Relaxed structures: I4/mmm In(001) on Fd-3m Bi2Ir2O7(100)

5 cells of In(001) on 1 of Bi2Ir2O7(100), with [2-10] along [011]; the film is strained by −1.4% and −1.4% in the plane and +3.4% along its normal. The learned potential PET-MAD placed the film on the substrate, for up to three pairs of terminations. DFT then relaxed up to 6 Å on each side of the interface, with the rest of the substrate held and the rest of the film rigid, and the same atoms of each slab alone.

The interface (Bi10In25Ir10O35), relaxed in r2SCAN+rVV10:
80
Lattice="7.2885 0 0 0 7.2885 0 0 0 38.4" pbc="T T F"
Bi 3.641 1.393 7.181
Ir 7.285 5.726 7.458
O 3.645 3.382 7.782
O 0 3.889 7.833
O 1.641 5.985 8.232
O 5.637 5.989 8.226
O 1.661 1.521 8.273
O 5.624 1.519 8.273
O 3.643 0.129 8.926
Bi 1.86 3.547 9.263
Bi 5.423 3.544 9.261
Ir 1.842 0.048 9.636
Ir 5.447 0.048 9.636
O 0 7.279 10.403
O 0.001 3.601 10.642
O 2.132 1.543 10.874
O 5.158 1.545 10.874
O 2.123 5.849 10.916
O 5.168 5.851 10.916
O 3.643 3.658 11.333
Bi 0.002 5.453 12.036
Bi 0 1.895 12.115
Ir 3.645 1.857 12.145
Ir 3.647 5.463 12.141
O 3.644 0 12.962
O 0 0 13.415
O 2.143 2.143 13.415
O 5.146 2.143 13.415
O 2.143 5.146 13.415
O 5.146 5.146 13.415
O 0 3.644 13.868
Ir 1.838 3.648 14.675
Ir 5.455 3.649 14.683
Bi 1.83 7.276 14.709
Bi 5.46 7.28 14.72
O 3.642 3.656 15.478
O 1.512 2.112 15.923
O 5.797 2.12 15.923
O 1.51 5.18 15.93
O 5.784 5.174 15.935
O 3.648 0.001 16.167
O 0.029 0 16.383
Ir 0.006 1.842 17.188
Ir 0 5.448 17.192
Bi 3.594 1.79 17.468
Bi 3.6 5.503 17.472
O 7.244 3.645 17.991
O 1.5 1.631 18.52
O 1.492 5.661 18.527
O 5.821 1.635 18.592
O 5.822 5.636 18.617
O 3.539 0.006 18.925
O 3.678 3.647 19.141
In 1.61 3.673 19.663
Bi 5.725 3.633 19.767
Ir 1.678 0.007 19.943
In 6.298 7.284 19.929
In 3.921 0.191 21.433
In 1.201 1.724 21.913
In 1.211 5.686 21.99
In 5.635 5.314 23.112
In 4.232 2.688 23.293
In 1.365 3.69 24.045
In 6.529 0.85 24.083
In 3.114 6.891 24.312
In 1.043 0.447 26.576
In 3.959 1.905 26.576
In 6.874 3.362 26.576
In 2.501 4.82 26.576
In 5.417 6.278 26.576
In 6.146 1.169 28.972
In 1.773 2.627 28.972
In 4.688 4.084 28.972
In 0.315 5.542 28.972
In 3.23 7 28.972
In 1.044 0.445 31.38
In 3.959 1.903 31.38
In 6.875 3.36 31.38
In 2.502 4.818 31.38
In 5.417 6.276 31.38

The strained slab of I4/mmm In(001) alone (In25), relaxed in r2SCAN+rVV10:
25
Lattice="7.2885 0 0 0 7.2885 0 0 0 23.04" pbc="T T F"
In 1.167 0.387 6.41
In 4.082 1.844 6.41
In 6.997 3.302 6.41
In 2.624 4.76 6.41
In 5.54 6.217 6.41
In 6.269 1.114 8.912
In 1.896 2.572 8.912
In 4.811 4.03 8.913
In 0.438 5.487 8.912
In 3.354 6.945 8.913
In 1.168 0.388 11.519
In 4.083 1.845 11.519
In 6.999 3.303 11.519
In 2.626 4.761 11.519
In 5.541 6.218 11.519
In 6.27 1.109 13.915
In 1.897 2.567 13.915
In 4.812 4.025 13.915
In 0.439 5.482 13.915
In 3.355 6.94 13.915
In 1.168 0.386 16.324
In 4.084 1.843 16.324
In 6.999 3.301 16.324
In 2.626 4.759 16.324
In 5.542 6.216 16.324
